Relaxed crystal structures

BaSnH (Cmcm), relaxed in r2SCAN+rVV10:
{"group": "Cmcm", "cell": {"a": 4.81, "b": 14.525, "c": 4.608}, "sites": [["Ba", "4c", 0, 0.1648, 0.25], ["Sn", "4c", 0, 0.4443, 0.25], ["H", "4c", 0, 0.7473, 0.25]]}

VH2 (I4/mmm), relaxed in r2SCAN+rVV10:
{"group": "I4/mmm", "cell": {"a": 3.078, "c": 4.14}, "sites": [["V", "2a", 0, 0, 0], ["H", "4d", 0, 0.5, 0.25]]}

VH2 (Fm-3m), relaxed in PBEsol:
{"group": "Fm-3m", "cell": {"a": 4.164}, "sites": [["V", "4a", 0, 0, 0], ["H", "8c", 0.25, 0.25, 0.25]]}

NbH2 (Fm-3m), relaxed in r2SCAN+rVV10:
{"group": "Fm-3m", "cell": {"a": 4.537}, "sites": [["Nb", "4a", 0, 0, 0], ["H", "8c", 0.25, 0.25, 0.25]]}

CaSiH (Cmcm), relaxed in r2SCAN+rVV10:
{"group": "Cmcm", "cell": {"a": 4.101, "b": 12.672, "c": 3.846}, "sites": [["Ca", "4c", 0, 0.1613, 0.25], ["Si", "4c", 0, 0.4501, 0.25], ["H", "4c", 0, 0.7461, 0.25]]}

ScBH (R-3m), relaxed in r2SCAN+rVV10:
{"group": "R-3m", "cell": {"a": 3.193, "c": 19.101}, "sites": [["Sc", "6c", 0, 0, 0.0917], ["B", "6c", 0, 0, 0.3353], ["H", "6c", 0, 0, 0.1984]]}

Li2RhH3 (Immm), relaxed in r2SCAN:
{"group": "Immm", "cell": {"a": 3.393, "b": 2.972, "c": 10.157}, "sites": [["Li", "4i", 0, 0, 0.3552], ["Rh", "2a", 0, 0, 0], ["H", "2b", 0.5, 0, 0], ["H", "4i", 0, 0, 0.1648]]}

Na2RhH3 (Immm), relaxed in r2SCAN:
{"group": "Immm", "cell": {"a": 3.459, "b": 3.539, "c": 11.336}, "sites": [["Na", "4i", 0, 0, 0.3581], ["Rh", "2a", 0, 0, 0], ["H", "2b", 0.5, 0, 0], ["H", "4i", 0, 0, 0.1493]]}

Na2RhH3 (Immm), relaxed in r2SCAN+rVV10:
{"group": "Immm", "cell": {"a": 3.454, "b": 3.498, "c": 11.277}, "sites": [["Na", "4i", 0, 0, 0.3573], ["Rh", "2a", 0, 0, 0], ["H", "2b", 0.5, 0, 0], ["H", "4i", 0, 0, 0.1501]]}

TiBeH (P4/nmm), relaxed in r2SCAN:
{"group": "P4/nmm", "origin": 2, "cell": {"a": 2.786, "c": 7.102}, "sites": [["Ti", "2c", 0.25, 0.25, 0.1789], ["Be", "2c", 0.25, 0.25, 0.5718], ["H", "2a", 0.75, 0.25, 0]]}

Li2RhH3 (I4/mmm), relaxed in r2SCAN+rVV10:
{"group": "I4/mmm", "cell": {"a": 2.86, "c": 11.232}, "sites": [["Li", "4e", 0, 0, 0.3429], ["Rh", "2a", 0, 0, 0], ["H", "2b", 0, 0, 0.5], ["H", "4e", 0, 0, 0.1543]]}

CaSiH (R-3m), relaxed in r2SCAN+rVV10:
{"group": "R-3m", "cell": {"a": 3.863, "c": 23.965}, "sites": [["Ca", "6c", 0, 0, 0.1025], ["Si", "6c", 0, 0, 0.3507], ["H", "6c", 0, 0, 0.1989]]}

CaSiH (P-3m1), relaxed in r2SCAN+rVV10:
{"group": "P-3m1", "cell": {"a": 3.762, "c": 8.656}, "sites": [["Ca", "2d", "1/3", "2/3", 0.1862], ["Si", "2d", "1/3", "2/3", 0.5544], ["H", "2d", "1/3", "2/3", 0.9176]]}

CaSi2 (R-3m), relaxed in r2SCAN+rVV10:
{"group": "R-3m", "cell": {"a": 3.828, "c": 15.782}, "sites": [["Ca", "3a", 0, 0, 0], ["Si", "6c", 0, 0, 0.1972]]}

CaSiH (R-3m), relaxed in r2SCAN+rVV10:
{"group": "R-3m", "cell": {"a": 3.84, "c": 49.302}, "sites": [["Ca", "3a", 0, 0, 0], ["Ca", "3b", 0, 0, 0.5], ["Ca", "6c", 0, 0, 0.2294], ["Si", "6c", 0, 0, 0.0621], ["Si", "6c", 0, 0, 0.377], ["H", "6c", 0, 0, 0.1825], ["H", "6c", 0, 0, 0.4527]]}
